Relaxed structures from a DFT study of a regular C-C bond near the interface of SiO2 on the polar faces of 4H-SiC (model 4)

They can include metastable forms and reference structures, such as a clean host or a free molecule. Learned potentials proposed many of the starting structures, and made any amorphous part.

A periodic cell (C92H8O62Si118, charge -1, net moment 1 μB), relaxed in HSE06:
280
Lattice="11.0972 0 0 -0.4268 11.089 0 -0.2095 -0.4619 25.8273" pbc="T T T"
C 10.213 9.211 0.562
C 1.644 0.392 0.728
C 9.735 1.122 0.73
C 6.706 1.916 0.695
C 0.759 3.329 0.724
C 8.881 4.122 0.655
C 7.174 9.957 0.681
C 3.767 2.572 0.844
C 5.919 4.712 0.817
C 2.944 5.532 0.793
C -0.043 6.28 0.775
C 8.045 7.029 0.803
C 5.069 7.734 0.842
C 2.185 8.562 0.774
C 4.179 10.663 0.76
Si 6.316 0.148 1.269
Si 8.447 2.372 1.308
Si 1.681 6.789 1.324
Si 9.769 7.519 1.325
Si 0.804 9.743 1.325
Si 8.917 10.456 1.267
Si 3.348 0.839 1.395
Si 0.348 1.607 1.36
Si 2.477 3.816 1.373
Si 10.591 4.57 1.355
Si 7.624 5.303 1.389
Si 4.644 6.002 1.379
Si 6.77 8.237 1.398
Si 5.443 3.055 1.532
Si 3.841 8.969 1.534
C 6.352 0.126 3.201
C 0.364 1.598 3.243
C 8.47 2.349 3.217
C 10.602 4.557 3.243
C 1.663 6.79 3.231
C 9.765 7.524 3.226
C 0.795 9.724 3.223
C 8.912 10.459 3.186
C 3.356 0.844 3.277
C 2.49 3.811 3.265
C 7.624 5.292 3.272
C 4.657 6.015 3.274
C 6.777 8.255 3.275
C 5.478 3.058 3.361
C 3.811 8.985 3.362
Si 9.75 1.102 3.848
Si 1.642 0.361 3.878
Si 6.781 1.831 3.897
Si 3.759 2.572 3.924
Si 0.782 3.324 3.88
Si 8.903 4.06 3.883
Si 5.926 4.796 3.924
Si 2.933 5.541 3.877
Si -0.053 6.291 3.858
Si 8.063 7.023 3.884
Si 5.087 7.74 3.926
Si 2.076 8.498 3.896
Si 10.184 9.239 3.86
Si 7.205 9.984 3.858
Si 4.232 10.726 3.907
C 9.752 1.1 5.741
C -0.058 6.283 5.743
C 10.185 9.243 5.746
C 7.203 9.983 5.75
C 1.647 0.365 5.759
C 6.781 1.834 5.779
C 3.776 2.576 5.789
C 0.786 3.319 5.757
C 8.905 4.054 5.762
C 5.926 4.796 5.791
C 2.931 5.542 5.756
C 8.057 7.018 5.765
C 5.077 7.752 5.791
C 2.072 8.503 5.768
C 4.227 10.724 5.781
Si 8.058 0.607 6.411
Si 5.071 1.352 6.427
Si 2.068 2.095 6.406
Si 10.18 2.822 6.401
Si 7.206 3.56 6.418
Si 4.21 4.305 6.402
Si 1.219 5.047 6.381
Si 9.335 5.78 6.391
Si 6.349 6.52 6.418
Si 3.359 7.266 6.398
Si 0.365 8.008 6.392
Si 8.48 8.747 6.391
Si 5.503 9.485 6.413
Si 2.511 10.23 6.399
Si 10.61 10.967 6.39
C -0.054 -0.115 8.277
C 8.058 0.605 8.301
C 5.072 1.349 8.314
C 2.073 2.106 8.282
C 10.178 2.819 8.292
C 7.207 3.559 8.307
C 4.213 4.301 8.273
C 1.22 5.046 8.255
C 9.329 5.777 8.275
C 6.337 6.517 8.294
C 3.359 7.268 8.272
C 0.366 8.009 8.277
C 8.479 8.744 8.277
C 5.504 9.484 8.303
C 2.515 10.233 8.28
Si 1.663 0.385 8.902
Si 9.758 1.096 8.943
Si 6.782 1.837 8.949
Si 3.782 2.587 8.926
Si 0.785 3.333 8.918
Si 8.915 4.057 8.94
Si 5.913 4.785 8.92
Si 2.931 5.532 8.884
Si -0.057 6.269 8.889
Si 8.044 7.01 8.895
Si 5.06 7.758 8.923
Si 2.084 8.505 8.895
Si 10.186 9.253 8.899
Si 7.213 9.974 8.939
Si 4.22 10.709 8.944
C 2.932 5.527 10.728
C 1.676 0.401 10.765
C 9.756 1.089 10.842
C 6.788 1.833 10.835
C 3.779 2.59 10.795
C 0.771 3.341 10.785
C 8.916 4.064 10.835
C 5.905 4.773 10.796
C -0.055 6.272 10.752
C 8.037 7.006 10.757
C 5.059 7.756 10.808
C 2.083 8.508 10.761
C 10.195 9.26 10.77
C 7.22 9.97 10.832
C 4.225 10.698 10.838
Si 1.663 6.762 11.348
Si 9.762 7.516 11.323
Si 3.39 0.883 11.445
Si 0.379 1.622 11.411
Si 7.601 5.279 11.418
Si 4.611 6.013 11.393
Si 6.776 8.243 11.425
Si 0.821 9.771 11.365
Si 6.367 0.106 11.478
Si 8.495 2.342 11.49
Si 5.47 3.04 11.457
Si 2.476 3.824 11.462
Si 10.622 4.587 11.506
Si 3.764 8.967 11.48
Si 8.923 10.445 11.515
C 9.735 7.537 13.134
C 2.362 3.916 13.243
C 1.665 6.799 13.175
C 0.86 9.862 13.205
C 0.377 1.645 13.263
C 7.527 5.265 13.296
C 4.575 6.003 13.254
C 6.778 8.228 13.312
C 6.388 0.088 13.375
C 3.506 0.947 13.357
C 8.516 2.348 13.407
C 5.412 2.925 13.372
C 3.75 8.932 13.441
C 10.567 4.653 13.495
C 8.936 10.416 13.529
Si 2.854 5.511 13.836
Si 8.094 7.002 13.805
Si 1.724 0.483 13.864
C 4.182 2.198 13.928
Si 0.811 3.37 13.936
Si 5.772 4.732 13.887
Si -0.012 6.513 13.912
Si 5.085 7.669 13.907
Si 1.891 8.473 13.919
Si 10.36 9.13 13.919
Si 9.824 1.107 13.983
Si 6.811 1.82 14
Si 8.836 4.125 14.01
Si 4.235 10.677 13.961
Si 7.163 9.913 14.051
H 3.91 2.452 14.944
C 0.372 8.048 15.138
O 8.436 6.965 15.417
O 1.564 0.543 15.513
O 5.615 4.872 15.519
O 2.784 5.537 15.485
O 5.368 7.484 15.528
O 10.085 1.173 15.619
O 6.99 1.877 15.635
O 0.801 3.09 15.595
O 8.579 4.34 15.644
O 4.273 10.573 15.605
O 6.799 9.827 15.687
Si 0.479 1.591 16.145
H 0.348 8.108 16.219
Si 8.439 5.736 16.471
Si 5.588 6.187 16.482
Si 5.476 10.157 16.601
Si 2.888 5.502 17.078
Si 6.737 1.803 17.216
O 7.024 6.011 17.271
O 9.759 5.743 17.401
O 4.294 6.263 17.465
O 6.259 0.314 17.558
O 5.534 2.816 17.559
O 1.435 6.077 17.553
O 0.563 1.488 17.742
O 3.213 4.096 17.83
O 4.896 9.163 17.775
O 8.009 1.986 18.221
Si -0.04 6.207 18.218
Si 4.474 3.422 18.601
O -0.356 7.767 18.557
O 10.505 10.392 19.11
Si 0.243 0.886 19.194
Si 4.576 9.617 19.306
O 3.931 -0.264 19.447
O 3.747 2.297 19.464
O 5.4 4.302 19.632
O 0.018 5.261 19.556
Si -0.027 8.959 19.592
O 1.572 9.005 19.749
O 10.115 1.765 19.808
Si 8.497 1.954 19.774
O 5.931 10.009 20.04
O 1.589 0.946 20.098
Si 3.206 0.98 20.169
O 2.239 6.469 20.245
O 4.013 8.371 20.187
O 7.918 3.366 20.372
Si 2.516 8.024 20.616
O 7.955 0.758 20.746
Si 6.439 3.895 20.817
Si 1.058 5.469 20.754
O 8.231 9.271 20.948
O 10.559 8.508 21.065
Si 7.052 10.348 21.102
O 1.766 4.164 21.408
O 5.798 2.624 21.579
O 3.65 1.102 21.738
O 8.581 6.757 21.736
O 6.552 5.153 21.83
Si 9.152 8.269 21.797
O 0.371 6.196 22.028
O 2.134 8.215 22.196
Si 4.567 2.186 22.501
O 6.548 10.072 22.624
Si 7.483 6.104 22.736
O 3.772 3.531 22.922
Si 2.42 4.375 22.892
Si 1.374 7.031 23.017
O 2.585 5.952 23.295
O 6.628 7.375 23.367
O 9.2 8.575 23.401
Si 6.241 8.939 23.744
O 5.195 1.58 23.876
O 8.214 5.167 23.882
O 4.636 9.031 23.973
O 0.981 1.428 24.132
O 7.65 2.549 24.069
O 10.117 3.264 24.109
O 1.475 3.913 24.091
O -0.017 10.064 24.093
O 2.968 -0.346 24.167
O 0.334 7.476 24.175
Si 10.377 8.684 24.522
Si 8.644 3.735 24.589
Si 1.472 0.006 24.703
Si 0.466 2.846 24.707
Si 6.262 2.285 24.872
Si 3.463 9.624 24.901
O 7.033 9.435 25.069
O 5.741 3.841 25.243
O 2.45 8.333 25.231
H 9.536 0.672 25.459
H 2.766 5.079 25.53
H -0.252 5.807 25.508
H 7.796 6.561 25.54
H 3.626 2.12 25.58
H 4.799 7.282 25.578

A periodic cell (C92H8O62Si118, charge -2), relaxed in HSE06:
280
Lattice="11.0972 0 0 -0.4268 11.089 0 -0.2095 -0.4619 25.8273" pbc="T T T"
C 10.211 9.211 0.559
C 1.642 0.391 0.725
C 9.733 1.121 0.727
C 6.703 1.914 0.692
C 0.757 3.328 0.72
C 8.879 4.12 0.653
C 7.173 9.956 0.685
C 3.765 2.571 0.84
C 5.917 4.711 0.813
C 2.942 5.531 0.788
C -0.045 6.279 0.771
C 8.043 7.028 0.8
C 5.068 7.733 0.839
C 2.183 8.56 0.77
C 4.177 10.662 0.756
Si 6.314 0.147 1.27
Si 8.444 2.37 1.308
Si 1.679 6.788 1.323
Si 9.767 7.518 1.324
Si 0.802 9.742 1.324
Si 8.916 10.455 1.27
Si 3.346 0.839 1.394
Si 0.346 1.606 1.36
Si 2.475 3.815 1.372
Si 10.59 4.569 1.354
Si 7.622 5.302 1.388
Si 4.642 6.002 1.378
Si 6.768 8.235 1.401
Si 5.441 3.054 1.531
Si 3.839 8.967 1.533
C 6.35 0.126 3.198
C 0.362 1.597 3.239
C 8.468 2.348 3.213
C 10.6 4.557 3.24
C 1.662 6.79 3.227
C 9.763 7.524 3.222
C 0.794 9.724 3.219
C 8.911 10.459 3.184
C 3.354 0.844 3.273
C 2.488 3.811 3.261
C 7.622 5.292 3.268
C 4.655 6.014 3.27
C 6.776 8.254 3.274
C 5.476 3.057 3.357
C 3.809 8.984 3.358
Si 1.641 0.361 3.879
Si 9.748 1.102 3.851
Si 6.779 1.831 3.898
Si 3.758 2.572 3.924
Si 0.781 3.323 3.882
Si 8.902 4.06 3.884
Si 5.924 4.796 3.925
Si 2.931 5.541 3.878
Si -0.054 6.29 3.86
Si 8.062 7.022 3.885
Si 5.085 7.739 3.927
Si 2.074 8.498 3.897
Si 10.184 9.238 3.861
Si 7.203 9.983 3.86
Si 4.23 10.726 3.908
C 9.751 1.101 5.738
C -0.059 6.283 5.74
C 10.185 9.243 5.742
C 7.202 9.983 5.745
C 1.645 0.366 5.755
C 6.78 1.834 5.774
C 3.774 2.577 5.784
C 0.783 3.32 5.754
C 8.903 4.054 5.758
C 5.925 4.797 5.786
C 2.929 5.542 5.752
C 8.056 7.017 5.76
C 5.075 7.752 5.785
C 2.071 8.503 5.764
C 4.225 10.724 5.776
Si 8.057 0.607 6.413
Si 5.069 1.352 6.429
Si 2.066 2.095 6.408
Si 10.177 2.822 6.405
Si 7.204 3.561 6.421
Si 4.208 4.306 6.404
Si 1.218 5.047 6.385
Si 9.333 5.779 6.395
Si 6.348 6.521 6.418
Si 3.357 7.267 6.4
Si 0.364 8.008 6.396
Si 8.48 8.747 6.391
Si 5.501 9.486 6.414
Si 2.508 10.231 6.402
Si 10.608 10.968 6.395
C -0.056 -0.113 8.276
C 8.057 0.606 8.295
C 5.07 1.35 8.307
C 2.07 2.107 8.278
C 10.175 2.819 8.29
C 7.205 3.56 8.302
C 4.212 4.303 8.268
C 1.218 5.046 8.253
C 9.328 5.775 8.273
C 6.336 6.521 8.287
C 3.357 7.27 8.269
C 0.365 8.009 8.275
C 8.481 8.743 8.269
C 5.503 9.486 8.296
C 2.512 10.235 8.277
Si 1.662 0.388 8.91
Si 3.78 2.587 8.93
Si 0.782 3.333 8.924
Si 5.912 4.789 8.92
Si 2.93 5.533 8.889
Si -0.059 6.268 8.895
Si 8.043 7.011 8.897
Si 5.059 7.762 8.927
Si 2.083 8.507 8.902
Si 10.186 9.254 8.903
Si 7.215 9.973 8.936
Si 4.218 10.711 8.949
Si 9.753 1.097 8.954
Si 6.779 1.837 8.954
Si 8.911 4.054 8.95
C 2.93 5.529 10.726
C 1.677 0.407 10.767
C 9.749 1.091 10.845
C 6.779 1.833 10.825
C 3.774 2.595 10.787
C 0.767 3.341 10.784
C 8.909 4.059 10.839
C 5.904 4.783 10.783
C -0.057 6.27 10.752
C 8.038 7.007 10.752
C 5.057 7.762 10.804
C 2.083 8.511 10.761
C 10.196 9.262 10.767
C 7.225 9.966 10.815
C 4.223 10.702 10.829
Si 9.762 7.518 11.324
Si 0.373 1.623 11.421
Si 7.598 5.279 11.42
Si 4.61 6.019 11.393
Si 1.662 6.765 11.352
Si 6.776 8.245 11.424
Si 0.823 9.777 11.37
Si 6.37 0.1 11.47
Si 3.396 0.893 11.466
Si 8.474 2.336 11.525
Si 5.464 3.052 11.457
Si 2.474 3.824 11.472
Si 10.614 4.583 11.516
Si 3.765 8.978 11.493
Si 8.922 10.447 11.517
C 9.736 7.543 13.132
C 2.333 3.939 13.237
C 1.659 6.811 13.174
C 0.863 9.875 13.206
C 6.406 0.045 13.336
C 0.367 1.648 13.271
C 5.427 2.992 13.317
C 7.523 5.272 13.293
C 4.568 6.021 13.252
C 6.781 8.223 13.307
C 3.516 0.933 13.354
C 8.465 2.325 13.431
C 3.754 8.948 13.444
C 10.543 4.653 13.499
C 8.941 10.414 13.524
Si 2.849 5.516 13.826
Si 8.095 7 13.799
Si 1.745 0.507 13.861
Si 0.799 3.377 13.932
Si 5.763 4.738 13.867
Si -0.016 6.514 13.909
Si 5.076 7.686 13.902
Si 1.901 8.486 13.914
Si 10.366 9.139 13.913
Si 9.795 1.119 13.985
Si 6.619 1.783 14.05
Si 8.806 4.095 14.007
Si 7.171 9.911 14.035
Si 4.255 10.731 13.977
C 4.489 1.97 14.091
H 3.976 2.455 14.915
C 0.373 8.055 15.135
O 8.435 6.971 15.414
O 1.573 0.556 15.514
O 5.614 4.88 15.508
O 2.78 5.549 15.482
O 5.369 7.496 15.528
O 10.083 1.16 15.625
O 0.783 3.1 15.598
O 8.573 4.342 15.647
O 4.268 10.488 15.614
O 7.036 1.887 15.659
O 6.822 9.829 15.683
Si 0.475 1.594 16.131
H 0.349 8.123 16.216
Si 8.436 5.739 16.46
Si 5.59 6.191 16.468
Si 5.49 10.131 16.593
Si 2.893 5.506 17.068
Si 6.733 1.787 17.218
O 7.023 6.016 17.268
O 9.754 5.754 17.402
O 4.3 6.261 17.462
O 6.243 0.3 17.554
O 5.54 2.809 17.583
O 1.442 6.084 17.56
O 0.563 1.491 17.737
O 3.211 4.103 17.835
O 4.934 9.144 17.797
O 7.994 1.956 18.25
Si -0.039 6.215 18.204
Si 4.473 3.428 18.6
O -0.351 7.775 18.559
O 10.501 10.4 19.117
Si 0.243 0.896 19.184
Si 4.584 9.635 19.302
O 3.924 -0.255 19.425
O 3.741 2.316 19.481
O 5.397 4.309 19.64
O 0.021 5.276 19.553
Si -0.028 8.967 19.59
O 10.122 1.776 19.813
Si 8.501 1.952 19.786
O 1.57 9.018 19.762
O 1.587 0.95 20.096
O 5.915 10.063 20.066
Si 3.204 0.985 20.158
O 4.018 8.398 20.204
O 2.249 6.483 20.252
O 7.92 3.366 20.384
Si 2.521 8.04 20.621
Si 1.063 5.482 20.745
O 7.99 0.761 20.787
Si 6.437 3.894 20.816
O 8.205 9.251 20.947
O 10.55 8.518 21.064
Si 7.054 10.358 21.116
O 1.766 4.174 21.4
O 5.797 2.624 21.582
O 3.651 1.092 21.733
O 8.586 6.75 21.742
O 6.55 5.15 21.835
Si 9.146 8.266 21.794
O 0.375 6.204 22.024
O 2.137 8.223 22.204
Si 4.562 2.181 22.494
O 6.556 10.076 22.64
Si 7.483 6.1 22.737
O 3.763 3.525 22.918
Si 2.415 4.377 22.885
Si 1.376 7.035 23.016
O 2.584 5.953 23.296
O 6.63 7.373 23.368
O 9.197 8.577 23.399
Si 6.243 8.936 23.748
O 5.189 1.579 23.873
O 8.214 5.163 23.884
O 4.638 9.029 23.972
O 0.984 1.429 24.129
O 7.646 2.546 24.067
O 10.112 3.255 24.107
O 1.464 3.915 24.08
O -0.02 10.066 24.091
O 2.966 -0.349 24.164
O 0.331 7.477 24.173
Si 10.374 8.685 24.52
Si 8.641 3.73 24.59
Si 1.471 0.005 24.702
Si 0.464 2.845 24.705
Si 6.257 2.283 24.869
Si 3.462 9.621 24.899
O 7.034 9.428 25.074
O 5.739 3.84 25.238
O 2.449 8.331 25.226
H 9.534 0.67 25.456
H 2.764 5.077 25.526
H -0.253 5.806 25.505
H 7.793 6.562 25.538
H 3.623 2.118 25.575
H 4.8 7.281 25.575

A periodic cell (C92H8O62Si118), relaxed in r2SCAN:
280
Lattice="11.0972 0 0 -0.4268 11.089 0 -0.2095 -0.4619 25.8273" pbc="T T T"
C 10.216 9.211 0.549
C 8.886 4.118 0.636
C 1.647 0.39 0.702
C 9.739 1.12 0.711
C 6.714 1.914 0.68
C 0.763 3.326 0.704
C 7.178 9.96 0.679
C 4.182 10.663 0.732
C 3.77 2.572 0.821
C 5.923 4.713 0.802
C 2.948 5.531 0.77
C -0.042 6.276 0.753
C 8.048 7.029 0.781
C 5.072 7.734 0.817
C 2.184 8.558 0.756
Si 6.317 0.149 1.252
Si 0.352 1.605 1.34
Si 8.453 2.369 1.293
Si 10.595 4.567 1.337
Si 1.681 6.785 1.299
Si 9.771 7.517 1.304
Si 0.807 9.744 1.306
Si 8.921 10.456 1.253
Si 3.35 0.839 1.37
Si 2.481 3.815 1.35
Si 7.629 5.302 1.366
Si 4.646 6.004 1.357
Si 6.772 8.235 1.377
Si 5.446 3.054 1.51
Si 3.843 8.968 1.507
C 6.351 0.127 3.189
C 0.366 1.597 3.227
C 8.473 2.348 3.205
C 2.492 3.811 3.248
C 10.604 4.556 3.229
C 1.664 6.789 3.213
C 9.767 7.522 3.21
C 0.798 9.724 3.208
C 8.914 10.46 3.175
C 3.357 0.844 3.258
C 5.479 3.058 3.342
C 7.627 5.292 3.255
C 4.658 6.015 3.257
C 6.778 8.254 3.259
C 3.812 8.984 3.34
Si 9.752 1.103 3.835
Si -0.051 6.29 3.843
Si 10.186 9.237 3.844
Si 7.205 9.984 3.842
Si 1.645 0.361 3.862
Si 6.782 1.831 3.881
Si 3.761 2.572 3.905
Si 0.785 3.323 3.865
Si 8.905 4.061 3.868
Si 5.927 4.797 3.906
Si 2.934 5.54 3.86
Si 8.064 7.023 3.868
Si 5.087 7.741 3.908
Si 2.078 8.497 3.878
Si 4.231 10.725 3.89
C 1.647 0.364 5.749
C 9.753 1.102 5.733
C 0.787 3.32 5.749
C 2.931 5.542 5.746
C -0.056 6.282 5.736
C 10.185 9.241 5.736
C 7.203 9.983 5.74
C 6.781 1.836 5.768
C 3.776 2.576 5.776
C 8.906 4.055 5.755
C 5.927 4.798 5.779
C 8.058 7.019 5.754
C 5.076 7.753 5.779
C 2.073 8.501 5.758
C 4.224 10.723 5.77
Si 8.057 0.608 6.398
Si 5.07 1.351 6.41
Si 2.068 2.094 6.393
Si 10.182 2.823 6.392
Si 7.206 3.562 6.405
Si 4.211 4.306 6.388
Si 1.221 5.046 6.373
Si 9.335 5.782 6.381
Si 6.35 6.524 6.403
Si 3.359 7.266 6.388
Si 0.365 8.008 6.382
Si 8.478 8.749 6.379
Si 5.502 9.486 6.401
Si 2.509 10.228 6.389
Si 10.607 10.965 6.377
C -0.061 -0.117 8.269
C 8.055 0.609 8.295
C 5.07 1.349 8.302
C 2.072 2.103 8.277
C 10.181 2.822 8.294
C 7.206 3.563 8.303
C 4.214 4.3 8.266
C 1.222 5.045 8.26
C 9.329 5.781 8.275
C 6.338 6.525 8.285
C 3.358 7.266 8.273
C 0.364 8.009 8.277
C 8.474 8.748 8.275
C 5.5 9.486 8.299
C 2.51 10.23 8.28
Si 1.652 0.383 8.892
Si 9.754 1.096 8.935
Si 6.775 1.838 8.937
Si 3.784 2.582 8.906
Si 0.792 3.33 8.917
Si 8.915 4.059 8.929
Si 5.912 4.795 8.904
Si 2.936 5.528 8.88
Si -0.056 6.27 8.886
Si 8.042 7.017 8.889
Si 5.06 7.762 8.915
Si 2.082 8.502 8.893
Si 10.18 9.253 8.893
Si 7.207 9.98 8.933
Si 4.215 10.713 8.937
C 2.94 5.517 10.745
C 1.654 0.395 10.757
C 9.746 1.093 10.845
C 6.777 1.837 10.831
C 3.788 2.577 10.778
C 0.787 3.337 10.81
C 8.918 4.065 10.839
C 5.906 4.792 10.786
C -0.052 6.269 10.762
C 8.036 7.015 10.763
C 5.056 7.766 10.816
C 2.08 8.497 10.772
C 10.184 9.257 10.775
C 7.209 9.981 10.84
C 4.215 10.706 10.839
Si 9.762 7.514 11.332
Si 0.367 1.608 11.414
Si 5.473 3.057 11.446
Si 2.518 3.792 11.434
Si 7.608 5.289 11.407
Si 4.621 6.027 11.384
Si 1.669 6.748 11.356
Si 6.775 8.256 11.428
Si 0.811 9.762 11.362
Si 6.347 0.119 11.476
Si 3.36 0.875 11.45
Si 8.479 2.343 11.484
Si 10.628 4.579 11.494
Si 3.758 8.983 11.478
Si 8.913 10.448 11.514
C 1.704 6.692 13.202
C 9.752 7.51 13.154
C 0.851 9.804 13.207
C 0.357 1.614 13.278
C 7.567 5.275 13.309
C 4.605 6.018 13.279
C 6.779 8.25 13.329
C 6.34 0.123 13.387
C 3.405 1.053 13.378
C 8.461 2.358 13.409
C 5.286 2.995 13.39
C 2.658 3.65 13.355
C 10.651 4.605 13.508
C 3.738 8.975 13.46
C 8.918 10.418 13.552
C 3.78 2.57 13.76
Si 5.815 4.739 13.804
Si 8.1 7.024 13.823
Si 1.686 0.428 13.884
Si 2.925 5.441 13.884
Si 0.007 6.474 13.939
Si 5.086 7.709 13.908
Si 1.905 8.427 13.931
Si 10.355 9.11 13.946
Si 9.784 1.113 14.002
Si 6.726 1.862 13.993
Si 0.882 3.287 13.977
Si 8.869 4.104 14.018
Si 4.166 10.772 13.98
Si 7.132 9.951 14.07
C 0.383 8.012 15.16
O 8.41 6.986 15.449
O 1.469 0.439 15.531
O 2.854 5.49 15.531
O 5.383 7.46 15.533
O 10.034 1.224 15.642
O 6.945 1.925 15.636
O 0.858 3.035 15.626
O 5.581 4.853 15.582
O 4.224 10.652 15.626
O 8.569 4.348 15.652
O 6.751 9.883 15.712
H 5.589 4.005 16.115
Si 0.455 1.547 16.173
H 0.388 8.072 16.241
Si 8.457 5.747 16.486
Si 5.585 6.281 16.587
Si 5.427 10.235 16.619
Si 2.869 5.514 17.133
Si 6.728 1.855 17.222
O 7.023 5.996 17.301
O 9.761 5.736 17.42
O 5.561 2.998 17.46
O 1.418 6.105 17.545
O 4.283 6.294 17.531
O 6.158 0.408 17.588
O 0.548 1.473 17.764
O 4.899 9.179 17.759
O 3.198 4.127 17.911
O 7.989 2.027 18.229
Si -0.048 6.21 18.255
Si 4.485 3.443 18.625
O -0.384 7.761 18.597
Si 0.249 0.885 19.225
O 10.516 10.389 19.158
Si 4.591 9.584 19.315
O 3.858 2.201 19.379
O 3.927 -0.323 19.476
O 0.037 5.23 19.561
Si -0.013 8.952 19.63
O 5.414 4.298 19.656
O 1.591 8.977 19.737
O 10.118 1.776 19.821
Si 8.502 1.969 19.789
O 5.969 9.977 20.003
O 1.617 0.973 20.093
Si 3.234 0.955 20.163
O 2.256 6.443 20.222
O 4.043 8.318 20.172
O 7.937 3.385 20.39
Si 2.537 7.996 20.611
O 7.944 0.762 20.727
Si 1.085 5.44 20.761
Si 6.455 3.892 20.854
O 8.272 9.284 20.936
O -0.502 8.501 21.109
Si 7.072 10.34 21.086
O 1.816 4.141 21.4
O 5.816 2.604 21.58
O 3.661 1.108 21.727
O 8.583 6.756 21.718
Si 9.165 8.265 21.805
O 6.546 5.154 21.852
O 0.4 6.171 22.031
O 2.155 8.202 22.188
Si 4.586 2.17 22.513
O 6.555 10.072 22.6
Si 7.495 6.111 22.742
O 3.805 3.522 22.941
Si 2.452 4.368 22.899
Si 1.395 7.023 23.027
O 2.62 5.95 23.293
O 6.635 7.379 23.363
O 9.185 8.563 23.41
Si 6.246 8.945 23.732
O 5.213 1.54 23.873
O 8.238 5.172 23.875
O 4.638 9.033 23.937
O 7.658 2.549 24.038
O 2.972 -0.342 24.131
O 0.992 1.431 24.099
O 10.126 3.261 24.082
O 1.482 3.92 24.081
O -0.015 10.058 24.065
O 0.332 7.469 24.164
Si 10.378 8.682 24.516
Si 8.656 3.731 24.573
Si 1.475 0.005 24.675
Si 0.474 2.844 24.689
Si 6.278 2.274 24.857
Si 3.467 9.627 24.87
O 7.039 9.462 25.049
O 5.746 3.835 25.209
O 2.453 8.33 25.19
H 9.537 0.668 25.438
H 2.776 5.079 25.508
H -0.256 5.796 25.486
H 7.799 6.569 25.518
H 3.625 2.122 25.554
H 4.804 7.276 25.552
